Relaxed structures: P63/mmc Ti3SiC2(0001) on I-42d CuGaS2(101)

8 cells of Ti3SiC2(0001) on 2 of CuGaS2(101), with [1-100] along [010]; the film is strained by −0.1% and −4.3% in the plane and +1.5% along its normal. The learned potential PET-MAD placed the film on the substrate, for up to three pairs of terminations. DFT then relaxed up to 6 Å on each side of the interface, with the rest of the substrate held and the rest of the film rigid, and the same atoms of each slab alone.

The interface (32 C, 20 Cu, 20 Ga, 40 S, 16 Si and 48 Ti atoms), relaxed in r2SCAN+rVV10:
176
Lattice="5.3055 0 0 0 11.7306 0 0 0 53.76" pbc="T T F"
S 3.659 1.563 6.771
S 1.006 7.428 6.771
Cu 5.232 0.267 7.325
Cu 2.58 6.132 7.325
Cu 5.001 2.854 7.977
Cu 2.348 8.719 7.977
S 4.074 4.95 8.277
S 1.421 10.816 8.277
Ga 2.738 0.956 8.728
Ga 0.085 6.821 8.728
S 1.361 2.685 9.433
S 4.013 8.55 9.433
Ga 2.645 4.486 10.023
Ga 5.298 10.351 10.023
S 3.971 0.38 10.607
S 1.318 6.245 10.607
Cu 0.001 2.138 11.184
Cu 2.654 8.004 11.184
S 3.982 3.899 11.784
S 1.329 9.764 11.784
Cu 0 5.665 12.375
Cu 2.653 11.53 12.375
S 1.326 1.565 12.965
S 3.979 7.43 12.965
Ga 2.653 3.332 13.558
Ga 0 9.197 13.558
S 1.324 5.098 14.15
S 3.977 10.964 14.15
Ga 0 0.999 14.741
Ga 2.653 6.865 14.741
S 3.979 2.767 15.335
S 1.326 8.632 15.335
Cu 0 4.532 15.924
Cu 2.653 10.397 15.924
S 1.329 0.433 16.516
S 3.982 6.298 16.516
Cu 2.653 2.199 17.107
Cu 0 8.065 17.107
S 1.326 3.964 17.697
S 3.979 9.83 17.697
Ga 2.653 5.732 18.29
Ga 0 11.597 18.29
S 3.977 1.633 18.882
S 1.324 7.498 18.882
Ga 0 3.399 19.473
Ga 2.653 9.264 19.473
S 3.979 5.166 20.067
S 1.326 11.032 20.067
Cu 2.653 1.066 20.656
Cu 0 6.931 20.656
S 1.329 2.832 21.248
S 3.982 8.698 21.248
Cu 2.653 4.599 21.839
Cu 0 10.464 21.839
S 3.979 0.499 22.428
S 1.326 6.364 22.428
Ga 0 2.266 23.022
Ga 2.653 8.131 23.022
S 3.977 4.032 23.613
S 1.324 9.898 23.613
Ga 0.023 5.795 24.205
Ga 2.688 11.675 24.196
S 1.313 1.675 24.816
S 3.908 7.465 24.837
Cu 5.159 9.277 25.25
Cu 2.589 3.473 25.369
S 3.992 11.08 25.943
S 1.319 5.275 26.031
Cu 0.272 0.852 26.806
Cu 2.737 6.98 26.819
S 1.282 8.739 26.931
S 4.087 2.811 26.996
Ga 2.04 10.99 27.267
Ga 5.105 4.747 27.685
S 3.947 6.489 28.819
Ga 0.742 8.243 29.012
Ga 3.398 2.318 29.077
S 1.365 4.347 29.323
S 0.277 0.408 29.354
S 2.994 10.26 29.359
Ti 2.147 6.04 31.046
Ti 4.746 10.457 31.035
Ti 2.078 0.174 31.053
Ti 4.841 4.532 31.086
Ti 4.795 7.468 31.126
Ti 2.119 8.955 31.148
Ti 4.789 1.65 31.189
Ti 2.172 3.112 31.215
C 3.89 0.162 32.195
C 1.245 1.642 32.239
C 3.892 6.009 32.19
C 1.225 7.471 32.224
C 3.897 8.951 32.189
C 1.239 10.437 32.184
C 3.908 3.127 32.28
C 1.248 4.589 32.259
Ti 0.351 0.158 33.522
Ti 3.007 1.625 33.535
Ti 0.36 3.106 33.545
Ti 3.014 4.579 33.527
Ti 0.356 6.032 33.516
Ti 3.004 7.495 33.512
Ti 0.346 8.966 33.506
Ti 3.005 10.431 33.508
C 2.118 0.164 34.8
C 4.776 1.631 34.812
C 2.123 3.1 34.821
C 4.773 4.57 34.814
C 2.119 6.037 34.806
C 4.769 7.5 34.807
C 2.121 8.963 34.799
C 4.769 10.427 34.795
Ti 3.879 0.167 35.932
Ti 1.226 1.633 35.932
Ti 3.879 3.099 35.932
Ti 1.226 4.565 35.932
Ti 3.879 6.032 35.932
Ti 1.226 7.498 35.932
Ti 3.879 8.964 35.932
Ti 1.226 10.431 35.932
Si 0.319 0.167 37.982
Si 2.972 1.633 37.982
Si 0.319 3.099 37.982
Si 2.972 4.566 37.982
Si 0.319 6.032 37.982
Si 2.972 7.498 37.982
Si 0.319 8.965 37.982
Si 2.972 10.431 37.982
Ti 3.88 0.166 40.031
Ti 1.228 1.632 40.031
Ti 3.88 3.099 40.031
Ti 1.228 4.565 40.031
Ti 3.88 6.031 40.031
Ti 1.228 7.498 40.031
Ti 3.88 8.964 40.031
Ti 1.228 10.43 40.031
C 2.12 0.166 41.162
C 4.772 1.632 41.162
C 2.12 3.098 41.162
C 4.772 4.565 41.162
C 2.12 6.031 41.162
C 4.772 7.497 41.162
C 2.12 8.964 41.162
C 4.772 10.43 41.162
Ti 0.355 0.167 42.461
Ti 3.007 1.634 42.461
Ti 0.355 3.1 42.461
Ti 3.007 4.566 42.461
Ti 0.355 6.032 42.461
Ti 3.007 7.499 42.461
Ti 0.355 8.965 42.461
Ti 3.007 10.431 42.461
C 3.897 0.165 43.754
C 1.244 1.631 43.754
C 3.897 3.097 43.754
C 1.244 4.564 43.754
C 3.897 6.03 43.754
C 1.244 7.496 43.754
C 3.897 8.963 43.754
C 1.244 10.429 43.754
Ti 2.136 0.166 44.894
Ti 4.789 1.633 44.894
Ti 2.136 3.099 44.894
Ti 4.789 4.565 44.894
Ti 2.136 6.032 44.894
Ti 4.789 7.498 44.894
Ti 2.136 8.964 44.894
Ti 4.789 10.431 44.894
Si 0.395 0.174 47.015
Si 3.048 1.64 47.015
Si 0.395 3.107 47.015
Si 3.048 4.573 47.015
Si 0.395 6.039 47.015
Si 3.048 7.506 47.015
Si 0.395 8.972 47.015
Si 3.048 10.438 47.015

The strained slab of P63/mmc Ti3SiC2(0001) alone (32 C, 16 Si and 48 Ti atoms), relaxed in r2SCAN+rVV10:
96
Lattice="5.3055 0 0 0 11.7306 0 0 0 30.24" pbc="T T F"
Ti 2.141 0.18 7.196
Ti 4.794 1.646 7.196
Ti 2.141 3.113 7.196
Ti 4.794 4.579 7.196
Ti 2.141 6.045 7.196
Ti 4.794 7.511 7.196
Ti 2.141 8.978 7.196
Ti 4.794 10.444 7.196
C 3.897 0.18 8.263
C 1.244 1.646 8.263
C 3.897 3.112 8.263
C 1.244 4.579 8.263
C 3.897 6.045 8.263
C 1.244 7.511 8.263
C 3.897 8.978 8.263
C 1.244 10.444 8.263
Ti 0.361 0.18 9.596
Ti 3.014 1.646 9.596
Ti 0.361 3.113 9.596
Ti 3.014 4.579 9.596
Ti 0.361 6.045 9.596
Ti 3.014 7.511 9.596
Ti 0.361 8.978 9.596
Ti 3.014 10.444 9.596
C 2.127 0.18 10.873
C 4.779 1.646 10.873
C 2.127 3.113 10.873
C 4.779 4.579 10.873
C 2.127 6.045 10.873
C 4.779 7.511 10.873
C 2.127 8.978 10.873
C 4.779 10.444 10.873
Ti 3.886 0.18 11.996
Ti 1.233 1.646 11.996
Ti 3.886 3.113 11.996
Ti 1.233 4.579 11.996
Ti 3.886 6.045 11.996
Ti 1.233 7.511 11.996
Ti 3.886 8.978 11.996
Ti 1.233 10.444 11.996
Si 0.326 0.18 14.046
Si 2.979 1.647 14.046
Si 0.326 3.113 14.046
Si 2.979 4.579 14.046
Si 0.326 6.046 14.046
Si 2.979 7.512 14.046
Si 0.326 8.978 14.046
Si 2.979 10.444 14.046
Ti 3.888 0.179 16.095
Ti 1.235 1.646 16.095
Ti 3.888 3.112 16.095
Ti 1.235 4.579 16.095
Ti 3.888 6.045 16.095
Ti 1.235 7.511 16.095
Ti 3.888 8.977 16.095
Ti 1.235 10.444 16.095
C 2.127 0.179 17.226
C 4.78 1.645 17.226
C 2.127 3.112 17.226
C 4.78 4.578 17.226
C 2.127 6.044 17.226
C 4.78 7.511 17.226
C 2.127 8.977 17.226
C 4.78 10.443 17.226
Ti 0.362 0.18 18.526
Ti 3.014 1.647 18.526
Ti 0.362 3.113 18.526
Ti 3.014 4.58 18.526
Ti 0.362 6.046 18.526
Ti 3.014 7.512 18.526
Ti 0.362 8.979 18.526
Ti 3.014 10.445 18.526
C 3.904 0.178 19.818
C 1.251 1.644 19.818
C 3.904 3.111 19.818
C 1.251 4.577 19.818
C 3.904 6.043 19.818
C 1.251 7.51 19.818
C 3.904 8.976 19.818
C 1.251 10.442 19.818
Ti 2.143 0.18 20.959
Ti 4.796 1.646 20.959
Ti 2.143 3.112 20.959
Ti 4.796 4.579 20.959
Ti 2.143 6.045 20.959
Ti 4.796 7.511 20.959
Ti 2.143 8.978 20.959
Ti 4.796 10.444 20.959
Si 0.402 0.187 23.079
Si 3.055 1.654 23.079
Si 0.402 3.12 23.079
Si 3.055 4.586 23.079
Si 0.402 6.053 23.079
Si 3.055 7.519 23.079
Si 0.402 8.985 23.079
Si 3.055 10.452 23.079

The interface (32 C, 20 Cu, 20 Ga, 40 S, 16 Si and 48 Ti atoms), relaxed in r2SCAN+rVV10:
176
Lattice="5.3055 0 0 0 11.7306 0 0 0 53.76" pbc="T T F"
S 3.98 5.031 6.665
S 1.327 10.896 6.665
S 1.266 2.735 7.653
S 3.919 8.601 7.653
Ga 2.272 0.771 7.791
Ga 4.925 6.636 7.791
Ga 2.645 4.394 8.345
Ga 5.298 10.259 8.345
S 4.054 0.371 9.074
S 1.401 6.236 9.074
Cu 0.099 2.175 9.534
Cu 2.752 8.04 9.534
S 3.967 3.873 10.175
S 1.314 9.738 10.175
Cu 5.272 5.646 10.756
Cu 2.62 11.511 10.756
S 1.327 1.569 11.368
S 3.98 7.435 11.368
Ga 2.653 3.332 11.957
Ga 0 9.197 11.957
S 1.324 5.098 12.549
S 3.977 10.964 12.549
Ga 0 0.999 13.14
Ga 2.653 6.865 13.14
S 3.979 2.767 13.734
S 1.326 8.632 13.734
Cu 0 4.532 14.323
Cu 2.653 10.397 14.323
S 1.329 0.433 14.915
S 3.982 6.298 14.915
Cu 2.653 2.199 15.506
Cu 0 8.065 15.506
S 1.326 3.964 16.096
S 3.979 9.83 16.096
Ga 2.653 5.732 16.689
Ga 0 11.597 16.689
S 3.977 1.633 17.281
S 1.324 7.498 17.281
Ga 0 3.399 17.872
Ga 2.653 9.264 17.872
S 3.979 5.166 18.466
S 1.326 11.032 18.466
Cu 2.653 1.066 19.055
Cu 0 6.931 19.055
S 1.329 2.832 19.647
S 3.982 8.698 19.647
Cu 2.653 4.599 20.238
Cu 0 10.464 20.238
S 3.979 0.499 20.827
S 1.326 6.364 20.827
Ga 0 2.266 21.421
Ga 2.653 8.131 21.421
S 3.977 4.032 22.012
S 1.324 9.898 22.012
Ga 0 5.798 22.604
Ga 2.653 11.664 22.604
S 1.326 1.701 23.198
S 3.979 7.566 23.198
Cu 2.653 3.466 23.787
Cu 0 9.331 23.787
S 3.99 11.125 24.306
S 1.339 5.248 24.377
Cu 0.025 1.128 24.984
Cu 2.775 6.929 25.056
S 1.366 8.676 25.507
S 4.018 2.895 25.57
Ga 2.556 10.555 25.984
Ga 0.022 4.69 26.159
S 1.289 0.545 26.814
S 3.998 6.41 26.95
Ga 2.701 2.255 27.336
Ga 5.294 8.264 27.292
S 4.197 10.216 27.447
S 1.534 4.179 27.801
Cu 2.954 5.608 29.087
Cu 0.736 11.543 29.074
Cu 5.201 4.353 29.302
Cu 3.153 10.303 29.33
S 3.521 1.609 29.402
S 0.824 8.411 29.437
Ti 1.717 1.325 31.194
Ti 4.345 8.708 31.225
Ti 4.335 11.638 31.212
Ti 4.345 2.869 31.268
Ti 1.678 4.341 31.261
Ti 4.32 5.738 31.302
Ti 1.706 7.19 31.26
Ti 1.644 10.155 31.251
C 5.239 1.372 32.3
C 2.575 2.838 32.304
C 5.237 7.236 32.333
C 2.565 8.681 32.321
C 5.198 10.152 32.328
C 2.569 11.639 32.325
C 5.252 4.313 32.398
C 2.586 5.743 32.396
Ti 3.463 1.363 33.637
Ti 0.815 2.828 33.642
Ti 0.806 8.697 33.647
Ti 3.449 10.165 33.64
Ti 0.8 11.633 33.639
Ti 3.465 4.292 33.667
Ti 0.812 5.765 33.669
Ti 3.463 7.234 33.657
C 1.697 1.363 34.923
C 4.35 2.826 34.932
C 1.696 4.294 34.937
C 4.348 5.766 34.94
C 1.697 7.234 34.934
C 4.347 8.7 34.929
C 1.691 10.165 34.926
C 4.346 11.63 34.922
Ti 5.242 1.365 36.055
Ti 2.589 2.832 36.055
Ti 5.242 4.298 36.055
Ti 2.589 5.764 36.055
Ti 5.242 7.231 36.055
Ti 2.589 8.697 36.055
Ti 5.242 10.163 36.055
Ti 2.589 11.63 36.055
Si 3.496 1.366 38.105
Si 0.844 2.832 38.105
Si 3.496 4.298 38.105
Si 0.844 5.765 38.105
Si 3.496 7.231 38.105
Si 0.844 8.697 38.105
Si 3.496 10.164 38.105
Si 0.844 11.63 38.105
Ti 5.24 1.365 40.154
Ti 2.587 2.831 40.154
Ti 5.24 4.298 40.154
Ti 2.587 5.764 40.154
Ti 5.24 7.23 40.154
Ti 2.587 8.697 40.154
Ti 5.24 10.163 40.154
Ti 2.587 11.629 40.154
C 1.695 1.364 41.285
C 4.348 2.831 41.285
C 1.695 4.297 41.285
C 4.348 5.763 41.285
C 1.695 7.23 41.285
C 4.348 8.696 41.285
C 1.695 10.162 41.285
C 4.348 11.629 41.285
Ti 3.46 1.366 42.584
Ti 0.808 2.832 42.584
Ti 3.46 4.298 42.584
Ti 0.808 5.765 42.584
Ti 3.46 7.231 42.584
Ti 0.808 8.697 42.584
Ti 3.46 10.164 42.584
Ti 0.808 11.63 42.584
C 5.224 1.363 43.877
C 2.571 2.83 43.877
C 5.224 4.296 43.877
C 2.571 5.762 43.877
C 5.224 7.229 43.877
C 2.571 8.695 43.877
C 5.224 10.161 43.877
C 2.571 11.628 43.877
Ti 1.679 1.365 45.017
Ti 4.332 2.831 45.017
Ti 1.679 4.298 45.017
Ti 4.332 5.764 45.017
Ti 1.679 7.23 45.017
Ti 4.332 8.697 45.017
Ti 1.679 10.163 45.017
Ti 4.332 11.629 45.017
Si 3.42 1.373 47.138
Si 0.767 2.839 47.138
Si 3.42 4.305 47.138
Si 0.767 5.772 47.138
Si 3.42 7.238 47.138
Si 0.767 8.704 47.138
Si 3.42 10.171 47.138
Si 0.767 11.637 47.138
